Relaxed structures from a DFT study of the reaction O-H* + O-GaEt2* → (O)2GaEt* + C2H6 (later ligand exchange; following O-H* + GaEt3 → O-GaEt2* + C2H6; the grafted Ga is bonded to one O and one OH of the surface) on hydroxylated β-Ga2O3(010), with 5.8 terminal OH and 5.8 bridging OH per nm²

They can include metastable forms and reference structures, such as a clean host or a free molecule. Learned potentials proposed many of the starting structures, and made any amorphous part.

A slab (C2Ga49H35O88), relaxed in r2SCAN+rVV10 with the first 64 atoms held:
174
Lattice="11.595 0 0 -2.9132 11.8541 0 0 0 27.5" pbc="T T F"
H 0.086 2.013 6
H 5.876 2.017 6.003
H 3.481 5.823 6.08
H 9.279 5.826 6.08
H 0.776 6.104 6.14
H 6.575 6.106 6.142
H 3.143 9.469 6.338
H 8.938 9.467 6.337
O 2.661 6.245 6.366
O 8.458 6.245 6.366
O -0.102 5.953 6.536
O 5.697 5.956 6.538
O 2.764 10.25 6.752
O 8.56 10.249 6.75
O -0.211 1.915 6.909
O 5.583 1.913 6.912
H -0.789 7.461 7.334
H 5.008 7.463 7.335
H 4.661 0.448 7.402
H 10.461 0.448 7.402
H -1.98 11.414 7.382
H 3.818 11.414 7.382
H 4.384 3.201 7.571
H 10.173 3.206 7.567
Ga 0.117 4.928 8.009
Ga 5.914 4.929 8.009
Ga 2.827 6.977 7.999
Ga 8.624 6.977 8
O 1.466 0.061 8.066
O 7.262 0.062 8.067
O -1.32 7.886 8.054
O 4.476 7.888 8.054
O 1.3 11.826 8.138
O 7.098 11.827 8.137
O 1.547 3.789 8.156
O 7.344 3.789 8.156
O 4.306 3.982 8.152
O 10.102 3.982 8.155
O 1.374 8.075 8.206
O 7.172 8.075 8.206
Ga 1.709 9.922 8.244
Ga 7.506 9.922 8.244
Ga 1.116 1.959 8.26
Ga 6.912 1.959 8.261
Ga 2.921 4.041 9.534
Ga 8.717 4.042 9.535
Ga 4.236 1.048 9.644
Ga 10.034 1.049 9.644
O 2.686 2.036 9.598
O 8.483 2.036 9.598
O 0.06 5.902 9.586
O 5.857 5.903 9.587
O 2.857 5.961 9.554
O 8.654 5.961 9.554
Ga -0.03 7.827 9.558
Ga 5.768 7.827 9.558
O 0.17 9.834 9.603
O 5.967 9.835 9.604
Ga -1.381 10.825 9.586
Ga 4.416 10.825 9.586
O 2.834 9.941 9.747
O 8.632 9.941 9.747
O 0.026 1.931 9.768
O 5.823 1.93 9.769
O 9.957 3.98 11.048
O -1.293 7.883 11.04
O 4.506 7.886 11.039
O 1.539 3.847 11.134
O 7.342 3.848 11.138
O 4.148 3.973 11.051
Ga 5.76 4.835 11.069
Ga -0.031 4.859 11.1
Ga 2.898 7.009 11.066
Ga 8.697 7.002 11.069
O 1.331 8.015 11.133
O 7.128 8.015 11.139
O 4.271 0.048 11.186
O 10.069 0.047 11.185
Ga 1.324 1.872 11.215
Ga 7.124 1.874 11.222
Ga 1.548 9.992 11.213
Ga 7.343 9.992 11.205
O -1.406 11.817 11.153
O 4.399 11.82 11.154
Ga 2.966 4.047 12.561
Ga 8.808 4.045 12.563
O 0.034 5.9 12.61
O 5.843 5.901 12.571
O 2.824 5.961 12.578
O 8.619 5.962 12.587
Ga -0.125 7.814 12.567
Ga 5.672 7.82 12.563
O 0.095 9.808 12.641
O 5.884 9.812 12.648
Ga 4.347 1.055 12.733
Ga 10.142 1.058 12.728
O 0.164 1.912 12.745
O 5.966 1.905 12.748
O 2.769 2.053 12.663
O 8.572 2.061 12.664
O 8.495 9.95 12.739
O 2.709 9.962 12.745
Ga -1.478 10.805 12.701
Ga 4.318 10.826 12.711
O 4.277 3.998 14.008
O 10.091 3.986 14.036
O 4.381 7.85 14.016
O -1.416 7.923 14.024
Ga 5.859 4.895 14.089
Ga 2.797 6.955 14.119
Ga 8.615 7 14.11
O 1.276 7.975 14.111
O 7.028 7.953 14.146
Ga 1.405 1.902 14.227
O 1.625 3.92 14.162
O 7.398 3.882 14.164
Ga 0.061 4.961 14.224
Ga 1.443 9.952 14.233
Ga 7.226 9.96 14.216
O 4.259 0.027 14.262
O 10.072 0.041 14.264
Ga 7.206 1.891 14.262
O -1.427 11.811 14.259
O 4.373 11.832 14.273
Ga 3.154 4.002 15.498
Ga 8.918 4.041 15.471
Ga -0.233 7.753 15.502
Ga 5.494 7.848 15.52
O 2.75 2.154 15.646
O 8.612 2.184 15.648
O 5.886 5.941 15.625
O 8.617 5.931 15.591
O 0.053 9.633 15.619
O 5.843 9.698 15.595
O 0.063 2.023 15.705
O 5.822 1.951 15.67
O 2.85 5.903 15.662
O 0.008 5.968 15.694
O 8.532 9.843 15.723
Ga 4.194 1.03 15.816
Ga 10.043 1.055 15.812
O 2.743 9.905 15.753
Ga -1.4 10.737 15.769
Ga 4.397 10.803 15.814
H 5.731 2.754 16.216
H 5.382 5.464 16.328
H 3.368 6.402 16.353
H 8.003 10.262 16.437
H 0.615 1.848 16.482
H 2.201 10.31 16.469
O 4.48 4.039 16.861
O 4.46 7.533 17.034
O -1.24 7.656 17.203
O 10.26 0.037 17.298
O 9.524 4.397 17.294
O 1.465 11.852 17.29
Ga 9.045 6.286 17.353
H 4.059 8.32 17.413
O 4.587 11.538 17.449
O -1.368 11.576 17.377
H -1.49 8.477 17.64
H 6.7 0.146 17.725
H -2.269 11.698 17.712
H 0.593 11.7 17.688
H 6.464 11.722 17.675
H 4.168 4.007 17.768
H 7.108 8.671 17.911
H 9.303 3.777 17.994
H 6.824 6.218 18.502
C 7.75 6.748 18.741
C 7.481 8.252 18.849
H 8.379 8.813 19.124
H 6.726 8.466 19.609
H 8.1 6.352 19.698
